Relaxed surfaces of Ti2Al5GaGe (I-4m2)

Miller indices refer to the conventional cell with roughly a = 3.9 Å, c = 38.3 Å. A slab's termination, or an adsorbate's site, needn't be the most stable one. Unless it was free, the lattice is the bulk crystal's, which may come from another functional.

A (001) slab (10 Al, 2 Ga, 2 Ge and 4 Ti atoms), relaxed in r2SCAN:
18
Lattice="3.8651 0 0 0 3.8651 0 0 0 31.4578" pbc="T T F"
Ge 1.933 0 7.214
Ga 0 1.933 7.365
Ti 0 0 9.309
Al 1.933 1.933 9.463
Al 1.933 0 11.485
Al 0 1.933 11.492
Al 0 0 13.629
Ti 1.933 1.933 13.595
Al 1.933 0 15.729
Al 0 1.933 15.729
Al 1.933 1.933 17.829
Ti 0 0 17.863
Al 1.933 0 19.973
Al 0 1.933 19.965
Al 0 0 21.995
Ti 1.933 1.933 22.148
Ga 0 1.933 24.093
Ge 1.933 0 24.244

A (001) slab with Cl added as an adsorbate (20 Al, 1 Cl, 4 Ga, 4 Ge and 8 Ti atoms), relaxed in r2SCAN with the first 28 atoms held:
37
Lattice="3.8651 3.8651 0 -3.8651 3.8651 0 0 0 31.4578" pbc="T T F"
Ge -1.933 3.865 5.964
Ge 1.933 3.865 5.964
Ga 0 1.933 6.115
Ga 0 5.798 6.115
Ti 0 0 8.059
Ti 0 3.865 8.059
Al -1.933 1.933 8.213
Al 1.933 1.933 8.213
Al 0 1.933 10.242
Al -1.933 3.865 10.235
Al 1.933 3.865 10.235
Al 0 5.798 10.242
Ti -1.933 1.933 12.345
Ti 1.933 1.933 12.345
Al 0 0 12.379
Al 0 3.865 12.379
Al 0 1.933 14.479
Al -1.933 3.865 14.479
Al 1.933 3.865 14.479
Al 0 5.798 14.479
Ti 0 0 16.613
Al -1.933 1.933 16.579
Al 1.933 1.933 16.579
Ti 0 3.865 16.613
Al 0 1.933 18.715
Al -1.933 3.865 18.723
Al 1.933 3.865 18.723
Al 0 5.798 18.715
Al -0.001 3.909 20.73
Al -0.001 7.687 20.729
Ti -1.881 1.933 20.913
Ti 1.879 1.934 20.914
Ge -1.931 3.864 22.819
Ge 1.934 3.868 22.82
Ga 0.003 1.933 23.046
Ga -0.001 5.798 22.982
Cl 0.014 1.935 25.225

A (001) slab with Cl added as an adsorbate (20 Al, 1 Cl, 4 Ga, 4 Ge and 8 Ti atoms), relaxed in r2SCAN with the first 28 atoms held:
37
Lattice="3.8651 3.8651 0 -3.8651 3.8651 0 0 0 31.4578" pbc="T T F"
Ge -1.933 3.865 5.964
Ge 1.933 3.865 5.964
Ga 0 1.933 6.115
Ga 0 5.798 6.115
Ti 0 0 8.059
Ti 0 3.865 8.059
Al -1.933 1.933 8.213
Al 1.933 1.933 8.213
Al 0 1.933 10.242
Al -1.933 3.865 10.235
Al 1.933 3.865 10.235
Al 0 5.798 10.242
Ti -1.933 1.933 12.345
Ti 1.933 1.933 12.345
Al 0 0 12.379
Al 0 3.865 12.379
Al 0 1.933 14.479
Al -1.933 3.865 14.479
Al 1.933 3.865 14.479
Al 0 5.798 14.479
Ti 0 0 16.613
Al -1.933 1.933 16.579
Al 1.933 1.933 16.579
Ti 0 3.865 16.613
Al 0 1.933 18.715
Al -1.933 3.865 18.723
Al 1.933 3.865 18.723
Al 0 5.798 18.715
Al 0.058 3.865 20.738
Al 3.803 3.865 20.653
Ti -1.931 1.973 20.934
Ti -1.931 5.757 20.934
Ga -0.023 1.851 22.781
Ge -1.98 3.865 22.847
Ga -0.023 5.879 22.781
Ge 1.879 3.865 23.146
Cl -1.621 3.865 25.058
